Relaxed surfaces of Sb22In13Ga3 (P3m1)

Miller indices refer to the conventional cell with roughly a = 4.5 Å, c = 70.8 Å. A slab's termination, or an adsorbate's site, needn't be the most stable one. Unless it was free, the lattice is the bulk crystal's, which may come from another functional.

A (0001) slab (3 Ga, 13 In and 22 Sb atoms), relaxed in r2SCAN+rVV10 with the first 32 atoms held:
38
Lattice="4.5182 0 0 -2.2591 3.9129 0 0 0 83.0655" pbc="T T F"
In 0 2.609 11.931
Sb 0 2.609 14.758
In 0 0 15.757
Sb 0 0 18.588
In 0 2.609 19.588
Sb 0 2.609 22.415
In 0 0 23.415
Sb 0 0 26.24
In 0 2.609 27.24
Sb 0 2.609 30.065
In 0 0 31.064
Sb 0 0 33.889
In 0 2.609 34.888
Sb 0 2.609 37.712
In 0 0 38.712
Sb 0 0 41.535
In 0 2.609 42.535
Sb 0 2.609 45.359
In 0 0 46.359
Sb 0 0 49.182
In 0 2.609 50.182
Sb 0 2.609 53.005
In 0 0 54.005
Sb 0 0 56.828
In 0 2.609 57.83
Sb 0 2.609 60.669
Ga 0 0 61.463
Sb 0 0 64.118
Ga 2.259 1.304 64.915
Sb 2.259 1.304 67.604
Ga 0 0 68.384
Sb 0 0 71.047
Sb 0 2.609 7.028
Sb 2.259 1.304 8.479
Sb 0 0 10.782
Sb 0 2.609 72.349
Sb 2.259 1.304 74.492
Sb 0 0 75.897

A (10-10) slab (9 Ga, 39 In and 66 Sb atoms), relaxed in r2SCAN+rVV10 with the first 42 atoms held:
114
Lattice="4.5182 0 0 0 70.7616 0 0 0 26.0786" pbc="T T F"
Ga 2.259 54.151 11.083
Sb 2.259 56.84 11.083
Sb 2.259 63.661 11.083
Sb 2.259 68.635 11.083
Sb 0 0 12.387
In 0 4.993 12.387
Sb 0 7.823 12.387
In 0 12.651 12.387
Sb 0 15.476 12.387
In 0 20.3 12.387
Sb 0 23.124 12.387
In 0 27.947 12.387
Sb 0 30.771 12.387
In 0 35.594 12.387
Sb 0 38.418 12.387
In 0 43.24 12.387
Sb 0 46.064 12.387
Ga 0 50.698 12.387
Sb 0 53.353 12.387
Ga 0 57.62 12.387
Sb 0 60.283 12.387
Sb 0 65.131 12.387
In 2.259 1.167 13.691
Sb 2.259 3.993 13.691
In 2.259 8.824 13.691
Sb 2.259 11.651 13.691
In 2.259 16.476 13.691
Sb 2.259 19.3 13.691
In 2.259 24.124 13.691
Sb 2.259 26.948 13.691
In 2.259 31.771 13.691
Sb 2.259 34.594 13.691
In 2.259 39.417 13.691
Sb 2.259 42.241 13.691
In 2.259 47.066 13.691
Sb 2.259 49.904 13.691
Sb 2.259 61.654 13.691
Sb 2.259 67.167 13.691
Ga 0 54.151 14.996
Sb 0 56.84 14.996
Sb 0 63.661 14.996
Sb 0 68.635 14.996
Sb 0 57.105 7.262
Sb 0 63.584 7.411
Sb 2.259 46.216 8.036
Ga 0 54.682 7.998
Sb 2.259 8.005 8.099
Sb 2.259 15.687 8.091
Sb 2.259 23.341 8.088
Sb 2.259 30.985 8.086
Sb 2.259 38.618 8.077
Sb 2.259 60.428 8.147
Sb 2.259 53.361 8.47
Sb 2.259 65.055 8.493
Ga 2.259 57.811 8.609
Sb 2.259 70.355 8.693
In 2.259 5.416 9.033
In 2.259 13.103 9.029
In 2.259 20.759 9.028
In 2.259 28.404 9.025
In 2.259 36.037 9.018
In 2.259 43.633 8.987
Ga 2.259 50.858 9.161
Sb 0 61.594 9.568
In 0 0.973 9.713
Sb 0 3.898 9.711
In 0 8.664 9.672
Sb 0 11.599 9.721
In 0 16.325 9.673
Sb 0 19.256 9.721
In 0 23.974 9.673
Sb 0 26.903 9.722
In 0 31.616 9.672
Sb 0 34.543 9.724
In 0 39.238 9.668
Sb 0 42.165 9.728
In 0 46.756 9.654
Sb 0 49.695 9.866
Sb 0 67.048 10.146
Sb 2.259 65.259 15.974
Ga 2.259 50.912 16.211
Ga 2.259 57.569 16.243
Sb 2.259 45.991 16.339
Sb 2.259 53.564 16.294
Sb 2.259 60.275 16.329
In 2.259 4.928 16.383
Sb 2.259 7.849 16.368
In 2.259 12.524 16.401
Sb 2.259 15.451 16.359
In 2.259 20.158 16.404
Sb 2.259 23.086 16.358
In 2.259 27.802 16.405
Sb 2.259 30.729 16.356
In 2.259 35.447 16.405
Sb 2.259 38.368 16.351
In 2.259 43.091 16.406
Sb 2.259 0.277 16.49
In 0 47.555 16.885
In 0 9.348 17.054
In 0 16.953 17.051
In 0 24.589 17.051
In 0 32.231 17.052
In 0 39.869 17.054
In 0 1.814 17.231
Sb 0 61.799 17.368
Sb 0 50.201 17.533
Sb 0 67.321 17.614
Sb 0 4.438 18.021
Sb 0 11.925 18
Sb 0 19.533 17.992
Sb 0 27.17 17.991
Sb 0 34.811 17.991
Sb 0 42.444 17.99
Sb 2.259 68.945 18.491

A (01-11) slab (9 Ga, 39 In and 66 Sb atoms), relaxed in r2SCAN+rVV10 with the first 48 atoms held:
114
Lattice="4.5182 0 0 -2.2591 70.8697 0 0 0 27.8323" pbc="T T F"
Sb 0 27.195 11.425
Sb 2.259 0.216 11.611
In 0 24.375 11.581
Sb 0 19.559 11.847
Sb 0 65.464 11.921
In 0 16.739 12.003
Sb 0 60.623 12.189
Sb 0 11.921 12.27
Ga 0 57.964 12.336
In 0 9.098 12.426
Sb 0 53.704 12.572
Sb 0 4.275 12.692
Ga 0 51.053 12.718
In 0 1.453 12.848
Sb 0 46.425 12.974
In 0 43.606 13.13
Sb 2.259 67.569 13.111
Sb 0 38.791 13.396
Sb 2.259 62.064 13.416
In 0 35.972 13.552
Sb 0 31.156 13.819
In 0 28.337 13.974
Sb 2.259 50.332 14.064
Sb 0 23.521 14.241
In 2.259 47.498 14.221
Sb 0 69.107 14.333
In 0 20.701 14.397
Sb 2.259 42.681 14.488
In 2.259 39.861 14.643
Sb 0 64.14 14.607
Sb 0 15.884 14.663
In 0 13.063 14.819
Sb 2.259 35.046 14.91
Sb 0 57.329 14.984
Sb 0 8.243 15.086
In 2.259 32.226 15.066
Ga 0 54.645 15.132
In 0 5.418 15.242
Sb 2.259 27.411 15.332
Sb 0 0.432 15.517
In 2.259 24.591 15.488
Sb 2.259 19.775 15.754
Sb 2.259 65.68 15.828
In 2.259 16.955 15.91
Sb 2.259 60.839 16.096
Sb 2.259 12.137 16.177
Ga 2.259 58.18 16.243
In 2.259 9.314 16.333
Sb 0 57.184 7.308
Ga 0 54.81 8.197
Sb 2.259 60.535 8.192
Sb 2.259 46.336 8.623
Ga 2.259 57.928 8.624
Sb 2.259 53.554 8.794
Sb 2.259 38.754 9.079
Sb 2.259 31.145 9.505
Ga 2.259 51.059 9.515
Sb 0 67.073 9.518
Sb 0 61.742 9.562
In 2.259 43.81 9.714
Sb 2.259 23.592 10.041
In 2.259 36.229 10.159
In 0 46.97 10.206
Sb 0 49.914 10.25
Sb 2.259 15.955 10.463
Sb 0 42.384 10.535
Sb 2.259 68.699 10.473
In 2.259 28.633 10.604
In 0 39.459 10.635
Sb 2.259 8.308 10.883
Sb 0 34.778 10.949
Sb 2.259 63.879 10.993
In 2.259 21.054 11.094
In 0 31.858 11.064
Sb 2.259 57.149 11.168
Ga 2.259 54.485 11.377
In 2.259 13.417 11.516
In 2.259 5.781 11.958
Ga 2.259 51.484 16.527
Sb 2.259 54.136 16.463
Sb 2.259 4.572 16.667
In 2.259 1.728 16.802
Sb 2.259 46.567 16.923
Sb 0 62.361 17.036
Sb 0 67.88 17.074
In 2.259 43.674 17.154
Sb 2.259 38.953 17.355
In 0 48.157 17.385
In 2.259 36.04 17.576
Sb 2.259 31.324 17.78
Sb 0 50.837 17.879
Sb 2.259 69.563 17.92
In 2.259 28.403 17.999
In 0 40.488 17.978
Sb 2.259 23.697 18.207
In 2.259 20.774 18.42
In 0 32.861 18.394
Sb 2.259 64.508 18.531
Sb 2.259 16.078 18.63
In 2.259 13.156 18.837
In 0 25.23 18.821
Sb 0 43.113 18.769
Sb 2.259 8.495 19.065
In 0 17.611 19.241
Sb 0 35.489 19.192
In 2.259 5.583 19.331
Sb 0 66.13 19.407
Sb 2.259 0.796 19.516
Sb 0 27.861 19.615
In 0 10.027 19.671
In 0 2.446 19.948
Sb 0 20.242 20.039
Sb 0 12.657 20.466
Sb 0 5.032 20.928

A (01-11) slab (15 Ga, 65 In and 110 Sb atoms), relaxed in r2SCAN+rVV10 with the first 48 atoms held:
190
Lattice="4.5182 0 0 -2.2591 70.8697 0 0 0 35.6461" pbc="T T F"
Sb 2.259 27.411 15.332
Sb 0 0.432 15.517
In 2.259 24.591 15.488
Sb 2.259 19.775 15.754
Sb 2.259 65.68 15.828
In 2.259 16.955 15.91
Sb 2.259 60.839 16.096
Sb 2.259 12.137 16.177
Ga 2.259 58.18 16.243
In 2.259 9.314 16.333
Sb 2.259 53.92 16.479
Sb 2.259 4.491 16.599
Ga 2.259 51.269 16.625
In 2.259 1.669 16.755
Sb 2.259 46.641 16.881
In 2.259 43.822 17.037
Sb 0 67.785 17.018
Sb 2.259 39.007 17.303
Sb 0 62.28 17.323
In 2.259 36.188 17.459
Sb 2.259 31.372 17.725
In 2.259 28.553 17.881
Sb 0 50.548 17.971
Sb 2.259 23.737 18.148
In 0 47.714 18.128
Sb 2.259 69.323 18.239
In 2.259 20.917 18.304
Sb 0 42.897 18.394
Sb 2.259 64.356 18.514
Sb 2.259 16.101 18.57
In 0 40.077 18.55
In 2.259 13.279 18.726
Sb 0 35.262 18.817
Sb 2.259 57.545 18.891
Sb 2.259 8.459 18.992
In 0 32.443 18.973
Ga 2.259 54.861 19.039
In 2.259 5.634 19.149
Sb 0 27.627 19.239
Sb 2.259 0.648 19.424
In 0 24.807 19.395
Sb 0 19.991 19.661
Sb 0 65.896 19.735
In 0 17.171 19.817
Sb 0 61.055 20.003
Sb 0 12.353 20.083
Ga 0 58.396 20.15
In 0 9.53 20.24
Sb 0 57.122 7.483
Sb 2.259 60.449 8.208
Ga 0 54.79 8.448
Sb 2.259 46.357 8.589
Ga 2.259 57.879 8.794
Sb 2.259 38.705 8.963
Sb 2.259 53.549 9.059
Sb 2.259 31.086 9.401
Sb 0 67.086 9.545
Sb 0 61.661 9.572
In 2.259 43.818 9.67
Ga 2.259 51.078 9.825
Sb 2.259 23.486 9.86
In 2.259 36.193 10.084
In 0 46.956 10.183
Sb 2.259 15.885 10.283
Sb 0 42.357 10.442
In 2.259 28.581 10.531
In 0 39.421 10.509
Sb 0 49.893 10.473
Sb 2.259 68.678 10.471
Sb 2.259 8.296 10.695
Sb 2.259 63.969 10.724
In 0 31.812 10.943
Sb 0 34.737 10.871
In 2.259 20.974 10.97
Sb 0 27.127 11.324
In 2.259 13.373 11.391
In 0 24.202 11.408
Sb 2.259 57.189 11.372
Ga 2.259 54.531 11.607
Sb 2.259 0.203 11.741
In 2.259 5.795 11.819
In 0 16.596 11.835
Sb 0 19.521 11.762
Sb 0 65.416 11.903
Sb 0 11.918 12.18
Sb 0 60.675 12.24
In 0 9 12.253
Sb 0 4.337 12.594
Ga 0 58.012 12.559
Sb 0 53.671 12.768
In 0 1.478 12.865
Sb 0 46.306 12.915
Ga 0 51.02 12.953
In 0 43.473 13.076
Sb 2.259 62.303 13.175
Sb 2.259 67.598 13.163
Sb 0 38.752 13.266
In 0 35.917 13.476
Sb 0 31.148 13.702
In 0 28.314 13.922
Sb 0 69.278 14.061
Sb 0 23.546 14.169
In 2.259 47.375 14.187
Sb 2.259 50.226 14.166
In 0 20.708 14.362
Sb 2.259 42.605 14.482
Sb 0 15.917 14.59
In 2.259 39.769 14.59
In 0 13.08 14.791
Sb 0 64.129 14.808
Sb 2.259 35.022 14.885
Sb 0 8.294 15.004
In 2.259 32.18 15.017
Sb 0 57.318 15.108
In 0 5.459 15.23
Ga 0 54.649 15.24
Sb 0 54.077 20.257
Ga 0 51.436 20.492
In 0 1.918 20.611
Sb 0 4.764 20.609
Sb 0 46.813 20.786
Sb 2.259 68.022 20.886
In 0 43.992 21.001
Sb 2.259 62.54 21.031
Sb 0 39.196 21.228
In 0 36.363 21.422
Sb 0 31.578 21.657
In 0 28.74 21.84
Sb 2.259 50.742 21.783
Sb 0 69.641 21.782
Sb 0 23.955 22.08
In 2.259 47.908 22.055
In 0 21.115 22.259
Sb 2.259 43.091 22.406
Sb 0 16.336 22.504
In 2.259 40.259 22.519
In 0 13.495 22.678
Sb 0 57.55 22.666
Sb 0 64.42 22.67
Sb 2.259 35.482 22.842
Ga 0 54.833 22.814
Sb 0 8.777 22.946
In 2.259 32.643 22.947
In 0 5.958 23.179
Sb 2.259 27.864 23.263
In 2.259 25.024 23.366
Sb 0 1.171 23.498
Sb 2.259 66.081 23.583
Sb 2.259 20.25 23.685
Ga 2.259 58.523 23.677
In 2.259 17.411 23.785
Sb 2.259 61.154 23.775
Sb 2.259 12.663 24.122
In 2.259 9.829 24.245
Sb 2.259 54.487 24.19
Ga 2.259 51.826 24.267
Sb 2.259 5.152 24.61
Sb 0 68.399 24.604
In 2.259 2.339 24.791
Sb 2.259 46.984 24.762
Sb 0 62.537 24.957
In 2.259 44.103 25.056
Sb 2.259 39.381 25.236
In 0 48.568 25.221
In 2.259 36.477 25.503
Sb 2.259 70.015 25.563
Sb 2.259 31.762 25.665
Sb 0 51.253 25.651
In 2.259 28.853 25.926
In 0 40.924 25.856
Sb 2.259 24.152 26.085
In 2.259 21.242 26.347
In 0 33.3 26.286
Sb 2.259 65.101 26.315
Sb 2.259 16.563 26.509
In 0 25.687 26.707
Sb 0 43.539 26.674
In 2.259 13.658 26.783
Sb 2.259 8.983 26.969
In 0 18.094 27.133
Sb 0 35.917 27.116
Sb 0 66.801 27.054
In 2.259 6.075 27.295
Sb 2.259 1.245 27.425
Sb 0 28.303 27.54
In 0 10.52 27.581
In 0 2.885 27.895
Sb 0 20.71 27.967
Sb 0 13.14 28.405
Sb 0 5.479 28.874

A (0001) slab (3 Ga, 13 In and 22 Sb atoms), relaxed in r2SCAN+rVV10 with the first 32 atoms held:
38
Lattice="4.5182 0 0 -2.2591 3.9129 0 0 0 82.9753" pbc="T T F"
In 0 0 12.163
Sb 0 0 14.993
In 0 2.609 15.993
Sb 0 2.609 18.821
In 0 0 19.82
Sb 0 0 22.646
In 0 2.609 23.646
Sb 0 2.609 26.47
In 0 0 27.47
Sb 0 0 30.294
In 0 2.609 31.294
Sb 0 2.609 34.118
In 0 0 35.117
Sb 0 0 37.941
In 0 2.609 38.941
Sb 0 2.609 41.764
In 0 0 42.764
Sb 0 0 45.588
In 0 2.609 46.587
Sb 0 2.609 49.411
In 0 0 50.41
Sb 0 0 53.233
In 0 2.609 54.235
Sb 0 2.609 57.074
Ga 0 0 57.868
Sb 0 0 60.523
Ga 2.259 1.304 61.321
Sb 2.259 1.304 64.01
Ga 0 0 64.79
Sb 0 0 67.453
Sb 0 2.609 68.824
Sb 2.259 1.304 70.831
Sb 0 0 7.142
In 0 2.609 8.282
Sb 0 2.609 11.15
Sb 0 0 72.247
Sb 0 2.609 74.411
Sb 2.259 1.304 75.831

A (11-20) slab (15 Ga, 65 In and 110 Sb atoms), relaxed in r2SCAN+rVV10 with the first 38 atoms held:
190
Lattice="7.8258 0 0 0 70.7616 0 0 0 23.3764" pbc="T T F"
Sb 0 0 11.688
In 2.609 1.167 11.688
Sb 2.609 3.993 11.688
In 0 4.993 11.688
Sb 0 7.823 11.688
In 2.609 8.824 11.688
Sb 2.609 11.651 11.688
In 0 12.651 11.688
Sb 0 15.476 11.688
In 2.609 16.476 11.688
Sb 2.609 19.3 11.688
In 0 20.3 11.688
Sb 0 23.124 11.688
In 2.609 24.124 11.688
Sb 2.609 26.948 11.688
In 0 27.947 11.688
Sb 0 30.771 11.688
In 2.609 31.771 11.688
Sb 2.609 34.594 11.688
In 0 35.594 11.688
Sb 0 38.418 11.688
In 2.609 39.417 11.688
Sb 2.609 42.241 11.688
In 0 43.24 11.688
Sb 0 46.064 11.688
In 2.609 47.066 11.688
Sb 2.609 49.904 11.688
Ga 0 50.698 11.688
Sb 0 53.353 11.688
Ga 5.217 54.151 11.688
Sb 5.217 56.84 11.688
Ga 0 57.62 11.688
Sb 0 60.283 11.688
Sb 2.609 61.654 11.688
Sb 5.217 63.661 11.688
Sb 0 65.131 11.688
Sb 2.609 67.167 11.688
Sb 5.217 68.635 11.688
Sb 2.839 4.239 6.785
Sb 7.643 8.026 6.795
Sb 2.809 11.805 6.814
Sb 7.642 15.602 6.815
Sb 2.794 19.418 6.815
Sb 7.643 23.236 6.815
Sb 2.793 27.056 6.816
Sb 7.643 30.875 6.815
Sb 2.794 34.693 6.814
Sb 7.639 38.505 6.809
Sb 2.79 42.322 6.805
Sb 7.625 46.134 6.81
Sb 7.623 60.44 7.077
Sb 0.209 70.721 7.139
Sb 2.653 50.003 7.196
Sb 0.149 53.469 7.162
Sb 5.237 56.912 7.248
Sb 2.652 67.176 7.336
Sb 5.147 63.736 7.376
Sb 7.488 65.147 7.392
Sb 2.342 61.553 7.452
Sb 4.881 68.868 7.542
In 0.461 5.436 7.602
In 2.202 9.202 7.619
In 0.426 12.997 7.624
In 2.19 16.811 7.624
In 0.422 20.629 7.624
In 2.189 24.448 7.625
In 0.42 28.268 7.624
In 2.19 32.086 7.624
In 0.419 35.9 7.621
In 2.186 39.715 7.616
In 0.413 43.526 7.614
In 2.356 1.642 7.687
In 2.144 47.315 7.718
Ga 0.323 50.99 7.937
Ga 5.702 54.462 8.007
Ga 7.513 58.018 8.012
Sb 1.154 68.854 9.159
Sb 6.533 4.113 9.345
In 3.838 5.021 9.32
In 6.621 8.825 9.317
In 3.83 12.64 9.321
In 6.61 16.454 9.314
In 3.829 20.271 9.313
In 6.606 24.092 9.311
In 3.83 27.912 9.311
In 6.605 31.732 9.31
In 3.83 35.551 9.308
In 6.604 39.359 9.305
In 3.835 43.15 9.303
In 6.58 46.96 9.311
Sb 1.246 63.65 9.349
Sb 4.163 0.225 9.398
In 6.818 1.297 9.367
Sb 3.942 7.878 9.385
Sb 6.503 11.683 9.385
Sb 3.937 15.499 9.388
Sb 6.502 19.315 9.387
Sb 3.934 23.134 9.389
Sb 6.502 26.955 9.389
Sb 3.933 30.775 9.391
Sb 6.502 34.594 9.391
Sb 3.929 38.413 9.39
Sb 6.511 42.218 9.395
Sb 3.924 45.998 9.415
Sb 6.317 61.854 9.396
Sb 3.647 65.383 9.422
Sb 6.507 67.241 9.398
Sb 6.45 49.804 9.546
Ga 3.879 50.652 9.466
Sb 3.89 53.305 9.532
Ga 1.307 54.143 9.475
Ga 3.981 57.598 9.47
Sb 3.862 60.274 9.503
Sb 1.409 56.798 9.566
Sb 6.45 49.804 13.83
Sb 3.89 53.305 13.845
Sb 1.409 56.798 13.811
Ga 3.879 50.652 13.91
Ga 1.307 54.143 13.901
Ga 3.981 57.598 13.906
Sb 3.862 60.274 13.873
Sb 4.163 0.225 13.979
In 6.818 1.297 14.01
Sb 6.533 4.113 14.031
Sb 3.942 7.878 13.991
Sb 6.503 11.683 13.991
Sb 3.937 15.499 13.988
Sb 6.502 19.315 13.989
Sb 3.934 23.134 13.987
Sb 6.502 26.955 13.987
Sb 3.933 30.775 13.986
Sb 6.502 34.594 13.985
Sb 3.929 38.413 13.986
Sb 6.511 42.218 13.982
Sb 3.924 45.998 13.962
Sb 6.317 61.854 13.981
Sb 1.246 63.65 14.027
Sb 3.647 65.383 13.955
Sb 6.507 67.241 13.979
In 3.838 5.021 14.056
In 6.621 8.825 14.06
In 3.83 12.64 14.055
In 6.61 16.454 14.063
In 3.829 20.271 14.064
In 6.606 24.092 14.065
In 3.83 27.912 14.065
In 6.605 31.732 14.067
In 3.83 35.551 14.068
In 6.604 39.359 14.071
In 3.835 43.15 14.073
In 6.58 46.96 14.065
Sb 1.154 68.854 14.218
Ga 0.323 50.99 15.44
Ga 5.702 54.462 15.37
Ga 7.513 58.018 15.365
In 2.356 1.642 15.69
In 2.144 47.315 15.658
In 0.461 5.436 15.774
In 2.202 9.202 15.758
In 0.426 12.997 15.752
In 2.19 16.811 15.753
In 0.422 20.629 15.752
In 2.189 24.448 15.752
In 0.42 28.268 15.752
In 2.19 32.086 15.753
In 0.419 35.9 15.755
In 2.186 39.715 15.76
In 0.413 43.526 15.762
Sb 4.881 68.868 15.835
Sb 2.342 61.553 15.925
Sb 5.147 63.736 16.001
Sb 7.488 65.147 15.985
Sb 2.652 67.176 16.04
Sb 5.237 56.912 16.128
Sb 2.653 50.003 16.18
Sb 0.149 53.469 16.214
Sb 0.209 70.721 16.237
Sb 7.623 60.44 16.3
Sb 2.839 4.239 16.591
Sb 7.643 8.026 16.581
Sb 2.809 11.805 16.563
Sb 7.642 15.602 16.562
Sb 2.794 19.418 16.561
Sb 7.643 23.236 16.561
Sb 2.793 27.056 16.561
Sb 7.643 30.875 16.561
Sb 2.794 34.693 16.563
Sb 7.639 38.505 16.567
Sb 2.79 42.322 16.572
Sb 7.625 46.134 16.566

A (11-21) slab (15 Ga, 65 In and 110 Sb atoms), relaxed in r2SCAN+rVV10 with the first 70 atoms held:
190
Lattice="7.8258 0 0 3.9129 70.7977 0 0 0 25.5619" pbc="T T F"
Sb 6.521 42.147 10.776
In 3.913 43.146 10.808
Sb 3.913 45.968 10.898
In 6.521 46.97 10.93
Sb 6.521 49.807 11.02
Ga 3.913 50.6 11.046
Sb 3.913 53.254 11.13
Ga 9.13 54.051 11.156
Sb 9.13 56.739 11.242
Ga 3.913 57.518 11.267
Sb 3.913 60.18 11.352
Sb 6.521 61.551 11.395
Sb 9.13 63.557 11.459
Sb 3.913 65.026 11.506
Sb 6.521 67.061 11.571
Sb 9.13 68.528 11.618
In 2.609 1.022 11.723
Sb 3.913 70.654 11.686
Sb 2.609 3.847 11.813
In 7.826 4.846 11.845
Sb 7.826 7.675 11.936
In 2.609 8.675 11.967
Sb 2.609 11.501 12.058
In 7.826 12.5 12.09
Sb 7.826 15.324 12.18
In 2.609 16.323 12.212
Sb 2.609 19.146 12.302
In 7.826 20.146 12.334
Sb 7.826 22.968 12.424
In 2.609 23.967 12.456
Sb 2.609 26.79 12.546
In 7.826 27.789 12.578
Sb 7.826 30.611 12.668
In 2.609 31.61 12.7
Sb 2.609 34.433 12.79
In 7.826 35.432 12.822
Sb 7.826 38.254 12.912
In 2.609 39.253 12.944
Sb 2.609 42.075 13.034
In 7.826 43.074 13.066
Sb 7.826 45.896 13.156
In 2.609 46.897 13.188
Sb 10.434 49.735 13.278
Ga 7.826 50.528 13.304
Sb 7.826 53.182 13.388
Ga 5.217 53.979 13.414
Sb 5.217 56.667 13.5
Ga 7.826 57.446 13.525
Sb 7.826 60.108 13.609
Sb 10.434 61.479 13.653
Sb 5.217 63.485 13.717
Sb 7.826 64.954 13.764
Sb 10.434 66.989 13.829
Sb 5.217 68.456 13.876
Sb 7.826 70.582 13.944
In 6.521 0.95 13.981
Sb 6.521 3.775 14.071
In 3.913 4.774 14.103
Sb 3.913 7.603 14.193
In 6.521 8.603 14.225
Sb 6.521 11.428 14.316
In 3.913 12.428 14.348
Sb 3.913 15.252 14.438
In 6.521 16.251 14.47
Sb 6.521 19.074 14.56
In 3.913 20.073 14.592
Sb 3.913 22.896 14.682
In 6.521 23.895 14.714
Sb 6.521 26.718 14.804
In 3.913 27.717 14.836
Sb 2.775 4.057 6.984
Sb 7.642 7.972 7.049
Sb 2.799 11.797 7.174
Sb 7.633 15.595 7.302
Sb 2.793 19.407 7.424
Sb 3.991 70.578 7.407
Sb 7.638 23.225 7.546
Sb 2.792 27.047 7.669
In 0.452 5.352 7.789
Sb 7.645 30.868 7.803
In 2.181 9.17 7.899
Sb 2.791 34.693 7.927
In 2.203 1.499 7.976
In 8.245 12.965 8.029
Sb 7.66 38.538 8.06
In 2.182 16.776 8.153
In 8.247 20.594 8.273
Sb 2.832 42.388 8.276
In 2.182 24.415 8.396
Sb 7.557 46.162 8.387
In 8.249 28.234 8.525
In 2.187 32.06 8.654
Sb 10.552 49.98 8.741
In 8.255 35.898 8.778
Sb 8.01 53.498 8.787
In 10.018 39.746 8.924
Sb 7.652 60.472 8.921
Sb 5.151 56.906 8.997
In 8.261 43.55 9.071
In 9.93 47.308 9.232
In 6.484 1.181 9.445
Ga 8.236 50.997 9.442
Sb 10.218 61.603 9.39
Sb 5.238 63.64 9.388
Sb 6.493 4.019 9.5
In 3.807 4.935 9.477
Sb 7.552 65.193 9.536
Sb 7.894 70.702 9.48
Sb 3.921 7.792 9.62
In 6.611 8.718 9.585
Ga 5.726 54.45 9.649
Sb 10.472 66.998 9.591
Sb 4.822 68.831 9.609
In 3.829 12.54 9.709
Ga 7.427 58.005 9.72
Sb 6.509 11.585 9.753
In 6.605 16.359 9.831
Sb 3.926 15.405 9.875
In 3.826 20.177 9.95
Sb 6.506 19.225 10
Sb 3.925 23.044 10.119
In 6.605 23.994 10.071
Sb 6.507 26.86 10.245
In 3.83 27.817 10.193
In 6.602 31.651 10.32
Sb 3.932 30.682 10.37
In 3.834 35.47 10.445
Sb 6.507 34.513 10.489
Sb 3.93 38.329 10.616
In 6.596 39.289 10.575
Sb 3.947 30.566 14.961
In 6.615 31.514 15.07
Sb 6.505 34.372 15.091
In 3.828 35.319 15.197
Sb 3.93 38.184 15.214
In 6.61 39.125 15.325
Sb 6.516 41.987 15.336
Sb 3.921 45.746 15.424
Sb 6.441 49.547 15.396
In 3.827 42.894 15.454
Ga 3.875 50.402 15.519
Sb 3.881 53.055 15.523
In 2.441 1.421 15.644
In 6.584 46.694 15.567
Ga 9.133 53.911 15.61
Sb 9.241 56.57 15.611
Ga 3.997 57.342 15.747
In 0.446 5.119 15.833
Sb 3.885 60.011 15.817
Sb 4.253 70.336 15.95
In 2.157 8.911 15.971
Sb 6.345 61.555 16.032
In 8.278 12.732 16.094
Sb 9.189 63.316 16.101
Sb 3.86 64.889 16.103
Sb 6.728 66.758 16.101
Sb 9.173 68.364 16.101
In 2.157 16.553 16.218
In 8.279 20.373 16.341
In 2.159 24.184 16.469
Sb 2.854 3.969 16.638
In 8.286 27.975 16.607
Sb 7.594 7.681 16.704
Sb 2.832 11.487 16.817
In 2.184 31.789 16.775
Sb 7.602 15.309 16.939
In 8.251 35.615 16.902
In 2.19 39.424 17.036
Ga 8.151 50.689 17.03
Sb 2.835 19.131 17.061
Ga 5.697 54.152 17.088
Sb 7.598 22.949 17.183
In 8.244 43.227 17.164
In 9.97 47.009 17.164
Ga 7.497 57.694 17.219
Sb 2.853 26.754 17.31
Sb 7.641 30.537 17.526
Sb 2.796 34.369 17.663
Sb 7.639 38.191 17.797
Sb 10.473 49.683 17.766
Sb 2.797 42 17.937
Sb 7.975 53.141 17.891
Sb 5.226 56.566 17.949
Sb 10.238 61.178 17.938
Sb 7.626 45.81 18.049
Sb 5.163 68.467 17.984
Sb 5.23 63.339 18.136
Sb 7.669 64.784 18.093
Sb 10.697 66.876 18.057
Sb 7.643 60.067 18.254
